Relaxed structures from a DFT study of the Σ43 (761)[-111] symmetric tilt grain boundary in bcc Mo

They can include metastable forms and reference structures, such as a clean host or a free molecule. Learned potentials proposed many of the starting structures, and made any amorphous part.

One form of the boundary (Mo86), relaxed in r2SCAN:
86
Lattice="2.7287 0 0 0.9096 16.8697 0 0 0 29.5144" pbc="T T T"
Mo 1.567 13.608 0.019
Mo 3.371 16.211 0.465
Mo 1.587 1.873 0.84
Mo 0.734 4.405 1.045
Mo 2.559 6.962 1.211
Mo 1.607 9.54 1.58
Mo 3.353 11.973 2.078
Mo 2.398 14.514 2.337
Mo 0.648 0.375 2.927
Mo 2.609 2.943 3.276
Mo 1.718 5.506 3.311
Mo 0.791 8.055 3.454
Mo 2.369 10.342 4.317
Mo 1.403 12.824 4.453
Mo 3.158 15.363 4.559
Mo 2.704 6.928 5.461
Mo 0.948 4.389 5.568
Mo 1.914 1.907 5.704
Mo 1.246 16.49 6.567
Mo 3.064 11.378 6.745
Mo 2.173 13.941 6.71
Mo 1.102 8.81 7.094
Mo 1.943 6.079 7.684
Mo 2.898 3.538 7.943
Mo 1.152 1.105 8.441
Mo 3.013 15.397 8.81
Mo 1.189 12.84 8.976
Mo 2.042 10.307 9.181
Mo 2.916 7.776 9.556
Mo 1.112 5.173 10.002
Mo 2.04 2.641 10.408
Mo 0.248 0.087 10.809
Mo 2.07 14.399 11.111
Mo 2.957 11.858 11.322
Mo 1.114 9.328 11.593
Mo 2.024 6.775 11.968
Mo 0.227 4.217 12.389
Mo 1.159 1.659 12.81
Mo 2.979 15.976 13.185
Mo 1.136 13.447 13.456
Mo 2.023 10.906 13.667
Mo 2.935 8.348 13.969
Mo 1.144 5.794 14.37
Mo 2.071 3.262 14.776
Mo 0.267 0.658 15.222
Mo 2.051 14.997 15.597
Mo 2.904 12.465 15.802
Mo 1.08 9.907 15.968
Mo 2.031 7.33 16.337
Mo 0.285 4.897 16.835
Mo 1.24 2.356 17.094
Mo 2.991 16.494 17.684
Mo 1.029 13.927 18.033
Mo 1.92 11.363 18.068
Mo 2.847 8.814 18.211
Mo 1.27 6.528 19.074
Mo 2.235 4.046 19.21
Mo 0.48 1.507 19.317
Mo 0.935 9.942 20.219
Mo 2.69 12.481 20.325
Mo 1.724 14.963 20.461
Mo 2.392 0.38 21.324
Mo 1.465 2.928 21.467
Mo 0.575 5.492 21.502
Mo 2.536 8.059 21.851
Mo 1.695 10.791 22.441
Mo 0.74 13.332 22.7
Mo 2.486 15.765 23.198
Mo 0.625 1.472 23.567
Mo 2.45 4.03 23.734
Mo 1.596 6.562 23.938
Mo 0.722 9.093 24.313
Mo 2.526 11.697 24.759
Mo 1.599 14.228 25.166
Mo 3.39 16.783 25.567
Mo 1.568 2.471 25.868
Mo 0.681 5.012 26.079
Mo 2.524 7.542 26.351
Mo 1.614 10.094 26.725
Mo 0.682 12.652 27.146
Mo 2.479 15.21 27.567
Mo 0.66 0.893 27.942
Mo 2.502 3.423 28.213
Mo 1.615 5.964 28.425
Mo 0.703 8.521 28.726
Mo 2.494 11.076 29.127

One form of the boundary (Mo86), relaxed in r2SCAN:
86
Lattice="2.7287 0 0 0.9096 16.8697 0 0 0 29.5976" pbc="T T T"
Mo 1.615 14.164 0.065
Mo 3.425 16.694 0.478
Mo 1.622 2.357 0.805
Mo 0.736 4.898 1.03
Mo 2.564 7.452 1.276
Mo 1.64 10.033 1.626
Mo 0.7 12.601 2.049
Mo 2.505 15.138 2.504
Mo 0.697 0.799 2.895
Mo 2.552 3.319 3.168
Mo 1.673 5.866 3.346
Mo 0.752 8.441 3.592
Mo 2.527 11.027 4.006
Mo 1.576 13.527 4.48
Mo 3.391 16.133 4.957
Mo 1.628 1.794 5.333
Mo 0.784 4.334 5.517
Mo 2.619 6.885 5.6
Mo 1.689 9.479 5.882
Mo 3.317 11.833 6.573
Mo 2.364 14.373 6.802
Mo 0.673 0.334 7.457
Mo 0.852 8.091 7.747
Mo 2.657 2.945 7.769
Mo 1.776 5.54 7.764
Mo 1.281 12.657 8.971
Mo 3.101 15.226 9.015
Mo 2.041 10.072 9.204
Mo 2.768 7.112 9.877
Mo 0.986 4.513 10.029
Mo 1.93 2.007 10.215
Mo 1.193 16.541 10.941
Mo 2.097 13.965 11.194
Mo 2.947 11.437 11.347
Mo 1.055 8.873 11.668
Mo 1.958 6.188 12.115
Mo 2.899 3.628 12.404
Mo 1.117 1.167 12.861
Mo 2.956 15.488 13.253
Mo 1.118 12.944 13.499
Mo 1.987 10.402 13.727
Mo 2.891 7.834 14.055
Mo 1.097 5.238 14.452
Mo 2.023 2.706 14.864
Mo 0.213 0.175 15.276
Mo 2.017 14.513 15.604
Mo 2.903 11.972 15.829
Mo 1.074 9.417 16.075
Mo 1.998 6.837 16.425
Mo 2.938 4.269 16.848
Mo 1.133 1.731 17.303
Mo 2.941 16.071 17.693
Mo 1.087 13.55 17.966
Mo 1.966 11.003 18.145
Mo 2.886 8.429 18.391
Mo 1.112 5.843 18.805
Mo 2.062 3.343 19.279
Mo 0.247 0.737 19.756
Mo 2.01 15.076 20.132
Mo 2.854 12.535 20.316
Mo 1.019 9.985 20.399
Mo 1.949 7.391 20.681
Mo 0.321 5.037 21.371
Mo 1.274 2.496 21.601
Mo 2.965 16.535 22.256
Mo 2.787 8.778 22.546
Mo 1.862 11.329 22.563
Mo 0.982 13.925 22.568
Mo 0.537 1.644 23.814
Mo 2.358 4.212 23.769
Mo 1.597 6.798 24.003
Mo 0.87 9.758 24.676
Mo 2.652 12.357 24.827
Mo 1.708 14.863 25.014
Mo 2.445 0.328 25.74
Mo 1.541 2.905 25.992
Mo 0.692 5.433 26.146
Mo 2.583 7.996 26.467
Mo 1.68 10.681 26.914
Mo 0.739 13.242 27.203
Mo 2.521 15.703 27.659
Mo 0.682 1.382 28.052
Mo 2.52 3.926 28.298
Mo 1.651 6.468 28.526
Mo 0.748 9.035 28.854
Mo 2.541 11.631 29.251

One form of the boundary (Mo86), relaxed in r2SCAN:
86
Lattice="2.7287 0 0 0.9096 16.8697 0 0 0 29.5954" pbc="T T T"
Mo 0.68 10.075 0.202
Mo 2.646 12.659 0.432
Mo 1.737 15.227 0.388
Mo 1.292 2.945 1.634
Mo 0.412 5.54 1.638
Mo 2.216 8.091 1.655
Mo 2.038 0.335 1.946
Mo 0.999 14.373 2.6
Mo 1.952 11.832 2.829
Mo 3.052 9.478 3.519
Mo 1.254 6.884 3.802
Mo 2.147 4.334 3.886
Mo 0.263 1.794 4.069
Mo 2.026 16.132 4.445
Mo 2.94 13.526 4.922
Mo 1.161 11.026 5.395
Mo 2.115 8.44 5.81
Mo 3.036 5.866 6.056
Mo 1.186 3.319 6.235
Mo 2.061 0.799 6.508
Mo 1.14 15.138 6.898
Mo 2.064 12.6 7.353
Mo 3.003 10.033 7.776
Mo 1.199 7.452 8.126
Mo 2.099 4.898 8.372
Mo 0.257 2.357 8.597
Mo 2.06 16.694 8.924
Mo 2.979 14.164 9.337
Mo 1.176 11.631 9.748
Mo 2.111 9.035 10.146
Mo 3.014 6.468 10.474
Mo 1.155 3.926 10.702
Mo 2.046 1.381 10.947
Mo 1.156 15.702 11.34
Mo 2.103 13.242 11.796
Mo 3.044 10.681 12.085
Mo 1.217 7.996 12.534
Mo 2.054 5.432 12.854
Mo 0.176 2.904 13.007
Mo 1.08 0.328 13.26
Mo 3.072 14.862 13.985
Mo 1.287 12.357 14.172
Mo 2.235 9.758 14.324
Mo 2.958 6.795 15
Mo 1.901 1.642 15.185
Mo 0.992 4.211 15.23
Mo 3.227 11.33 16.436
Mo 2.347 13.924 16.431
Mo 1.422 8.778 16.453
Mo 1.6 16.535 16.743
Mo 2.639 2.497 17.398
Mo 1.686 5.038 17.626
Mo 0.586 7.392 18.317
Mo 2.384 9.985 18.6
Mo 1.491 12.536 18.683
Mo 3.375 15.076 18.867
Mo 1.612 0.738 19.242
Mo 0.698 3.344 19.72
Mo 2.477 5.844 20.193
Mo 1.523 8.429 20.608
Mo 0.602 11.004 20.854
Mo 2.452 13.551 21.033
Mo 1.577 16.071 21.305
Mo 2.498 1.732 21.695
Mo 1.575 4.269 22.15
Mo 0.635 6.837 22.574
Mo 2.439 9.417 22.924
Mo 1.539 11.972 23.17
Mo 3.382 14.513 23.395
Mo 1.578 0.176 23.722
Mo 0.66 2.706 24.135
Mo 2.462 5.239 24.546
Mo 1.527 7.835 24.944
Mo 0.624 10.402 25.272
Mo 2.483 12.944 25.5
Mo 1.592 15.488 25.745
Mo 2.482 1.167 26.138
Mo 1.535 3.628 26.594
Mo 0.594 6.188 26.883
Mo 2.421 8.874 27.331
Mo 1.584 11.437 27.652
Mo 3.463 13.965 27.805
Mo 2.558 16.542 28.057
Mo 0.566 2.007 28.783
Mo 2.351 4.513 28.97
Mo 1.404 7.112 29.121

One form of the boundary (Mo78), relaxed in r2SCAN:
78
Lattice="2.7287 0 0 0.9096 16.8697 0 0 0 26.8926" pbc="T T T"
Mo 1.645 0.993 0.283
Mo 0.803 3.519 0.671
Mo 2.656 6.147 1.031
Mo 1.764 8.727 1.166
Mo 0.839 11.276 1.323
Mo 2.615 13.763 1.725
Mo 1.678 16.337 2.23
Mo 2.597 2.012 2.696
Mo 1.715 4.537 3.07
Mo 0.831 7.087 3.325
Mo 2.656 9.643 3.465
Mo 1.733 12.194 3.718
Mo 0.797 14.772 4.144
Mo 1.682 0.485 4.67
Mo 0.779 2.993 5.154
Mo 2.63 5.492 5.47
Mo 1.744 8.027 5.63
Mo 0.845 10.589 5.756
Mo 2.645 13.181 6.053
Mo 1.695 15.779 6.543
Mo 2.554 1.447 7.206
Mo 1.685 3.935 7.666
Mo 0.83 6.469 7.846
Mo 2.67 9.032 7.912
Mo 1.764 11.577 7.991
Mo 0.831 14.188 8.357
Mo 2.461 16.582 9.017
Mo 0.732 2.382 9.829
Mo 2.66 5.02 10.117
Mo 1.784 7.644 10.132
Mo 0.884 10.193 10.126
Mo 2.698 12.695 10.135
Mo 2.154 0.179 11.38
Mo 1.083 14.502 11.69
Mo 2.753 9.106 12.342
Mo 1.851 11.684 12.257
Mo 0.939 6.523 12.406
Mo 1.869 3.991 12.546
Mo 0.215 1.584 13.261
Mo 1.993 15.877 13.73
Mo 2.835 13.351 14.118
Mo 0.982 10.723 14.478
Mo 1.874 8.143 14.613
Mo 2.799 5.594 14.769
Mo 1.023 3.106 15.171
Mo 1.96 0.533 15.676
Mo 1.042 14.858 16.143
Mo 1.923 12.333 16.516
Mo 2.807 9.782 16.771
Mo 0.982 7.227 16.912
Mo 1.905 4.675 17.164
Mo 2.841 2.097 17.591
Mo 1.956 16.385 18.116
Mo 2.86 13.876 18.6
Mo 1.008 11.377 18.917
Mo 1.894 8.843 19.077
Mo 2.794 6.281 19.203
Mo 0.994 3.689 19.5
Mo 1.943 1.091 19.989
Mo 1.084 15.423 20.652
Mo 1.953 12.935 21.112
Mo 2.809 10.401 21.292
Mo 1.874 5.292 21.437
Mo 0.968 7.838 21.358
Mo 2.807 2.682 21.803
Mo 1.178 0.288 22.464
Mo 2.906 14.488 23.275
Mo 0.941 4.175 23.582
Mo 2.754 6.677 23.572
Mo 1.854 9.226 23.578
Mo 0.978 11.85 23.563
Mo 1.484 16.69 24.826
Mo 2.555 2.367 25.136
Mo 1.787 5.186 25.704
Mo 0.885 7.764 25.789
Mo 2.699 10.347 25.853
Mo 1.769 12.879 25.992
Mo 3.423 15.286 26.707

The cleaved cell (Mo86), relaxed in r2SCAN:
86
Lattice="2.7287 0 0 0.9096 16.8697 0 0 0 42.5144" pbc="T T F"
Mo 2.927 7.03 6.912
Mo 1.103 4.553 7.197
Mo 2.048 2.036 7.533
Mo 1.127 16.389 7.882
Mo 2.014 13.863 8.198
Mo 2.907 11.284 8.503
Mo 1.109 8.74 8.708
Mo 2.067 6.166 9.1
Mo 0.229 3.606 9.467
Mo 1.136 1.059 9.83
Mo 2.938 15.396 10.161
Mo 1.116 12.86 10.459
Mo 2.047 10.314 10.759
Mo 2.966 7.761 11.1
Mo 1.142 5.186 11.504
Mo 2.049 2.626 11.867
Mo 0.227 0.085 12.226
Mo 2.028 14.42 12.548
Mo 2.918 11.876 12.831
Mo 1.111 9.317 13.138
Mo 2.032 6.755 13.496
Mo 0.24 4.197 13.876
Mo 1.157 1.648 14.266
Mo 2.965 15.986 14.631
Mo 1.116 13.468 14.934
Mo 2.012 10.923 15.176
Mo 2.939 8.346 15.483
Mo 1.153 5.78 15.866
Mo 2.075 3.247 16.257
Mo 0.26 0.652 16.686
Mo 2.033 15.001 17.067
Mo 2.891 12.471 17.29
Mo 1.075 9.907 17.47
Mo 2.032 7.317 17.84
Mo 0.285 4.881 18.325
Mo 1.239 2.343 18.574
Mo 2.982 16.491 19.157
Mo 1.025 13.928 19.515
Mo 1.915 11.36 19.558
Mo 2.845 8.809 19.706
Mo 1.274 6.521 20.572
Mo 2.233 4.039 20.698
Mo 0.476 1.497 20.796
Mo 0.931 9.932 21.718
Mo 2.687 12.474 21.816
Mo 1.729 14.955 21.942
Mo 2.39 0.374 22.809
Mo 1.46 2.925 22.957
Mo 0.571 5.493 22.999
Mo 2.527 8.056 23.357
Mo 1.694 10.778 23.94
Mo 0.739 13.315 24.19
Mo 2.486 15.752 24.675
Mo 0.62 1.472 25.045
Mo 2.437 4.036 25.224
Mo 1.578 6.566 25.447
Mo 0.715 9.087 25.828
Mo 2.53 11.681 26.258
Mo 1.608 14.215 26.648
Mo 3.394 16.781 27.032
Mo 1.557 2.488 27.338
Mo 0.661 5.034 27.581
Mo 2.51 7.551 27.883
Mo 1.612 10.083 28.248
Mo 0.695 12.632 28.638
Mo 2.486 15.19 29.018
Mo 0.656 0.882 29.376
Mo 2.464 3.441 29.684
Mo 1.573 5.985 29.966
Mo 0.682 8.52 30.288
Mo 2.503 11.061 30.648
Mo 1.596 13.62 31.01
Mo 3.42 16.196 31.415
Mo 1.592 1.879 31.756
Mo 0.661 4.425 32.055
Mo 2.484 6.961 32.353
Mo 1.591 9.494 32.685
Mo 0.684 12.041 33.047
Mo 2.521 14.601 33.415
Mo 0.654 0.305 33.807
Mo 2.453 2.849 34.011
Mo 1.559 5.428 34.317
Mo 0.672 7.954 34.632
Mo 2.503 10.471 34.982
Mo 1.558 12.988 35.318
Mo 3.382 15.465 35.602

The cleaved cell (Mo86), relaxed in r2SCAN:
86
Lattice="2.7287 0 0 0.9096 16.8697 0 0 0 42.5144" pbc="T T F"
Mo 2.013 13.736 6.485
Mo 2.909 11.26 6.731
Mo 1.13 8.732 7.049
Mo 2.055 6.182 7.395
Mo 0.229 3.633 7.742
Mo 1.126 1.056 8.087
Mo 2.949 15.414 8.307
Mo 1.149 12.858 8.668
Mo 2.029 10.299 8.988
Mo 2.954 7.733 9.32
Mo 1.14 5.178 9.666
Mo 2.062 2.632 10.019
Mo 0.263 0.094 10.374
Mo 2.059 14.442 10.715
Mo 2.936 11.891 11.06
Mo 1.122 9.324 11.354
Mo 2.048 6.754 11.697
Mo 0.244 4.19 12.056
Mo 1.153 1.635 12.429
Mo 2.959 15.973 12.805
Mo 1.102 13.464 13.126
Mo 2.018 10.916 13.387
Mo 2.948 8.339 13.696
Mo 1.164 5.771 14.069
Mo 2.086 3.241 14.437
Mo 0.268 0.659 14.855
Mo 2.04 15.016 15.249
Mo 2.898 12.482 15.482
Mo 1.083 9.912 15.679
Mo 2.044 7.316 16.044
Mo 0.293 4.874 16.51
Mo 1.245 2.338 16.754
Mo 2.978 16.495 17.341
Mo 1.022 13.939 17.706
Mo 1.915 11.373 17.76
Mo 2.852 8.814 17.917
Mo 1.281 6.522 18.756
Mo 2.239 4.044 18.881
Mo 0.481 1.505 18.981
Mo 0.94 9.962 19.914
Mo 2.692 12.499 20.007
Mo 1.734 14.981 20.128
Mo 2.398 0.4 21.001
Mo 1.466 2.947 21.142
Mo 0.575 5.516 21.183
Mo 2.53 8.078 21.546
Mo 1.707 10.81 22.137
Mo 0.754 13.346 22.385
Mo 2.502 15.781 22.867
Mo 0.633 1.505 23.231
Mo 2.443 4.07 23.408
Mo 1.585 6.6 23.641
Mo 0.725 9.12 24.025
Mo 2.543 11.712 24.455
Mo 1.617 14.239 24.835
Mo 3.404 16.808 25.215
Mo 1.568 2.525 25.515
Mo 0.672 5.079 25.771
Mo 2.519 7.599 26.081
Mo 1.623 10.124 26.453
Mo 0.709 12.672 26.833
Mo 2.517 15.231 27.21
Mo 0.678 0.935 27.555
Mo 2.486 3.501 27.858
Mo 1.587 6.046 28.147
Mo 0.697 8.569 28.491
Mo 2.521 11.106 28.863
Mo 1.618 13.662 29.227
Mo 3.412 16.227 29.563
Mo 1.588 1.916 29.89
Mo 0.667 4.475 30.203
Mo 2.522 7.026 30.558
Mo 1.633 9.566 30.911
Mo 0.711 12.094 31.262
Mo 2.49 14.639 31.59
Mo 0.688 0.331 31.934
Mo 2.516 2.915 32.255
Mo 1.612 5.456 32.6
Mo 0.665 8.013 32.963
Mo 2.501 10.514 33.197
Mo 1.65 13.103 33.537
Mo 3.494 15.607 34
Mo 1.537 1.337 34.325
Mo 0.602 3.862 34.54
Mo 2.462 6.349 34.775
Mo 1.607 16.677 36.03
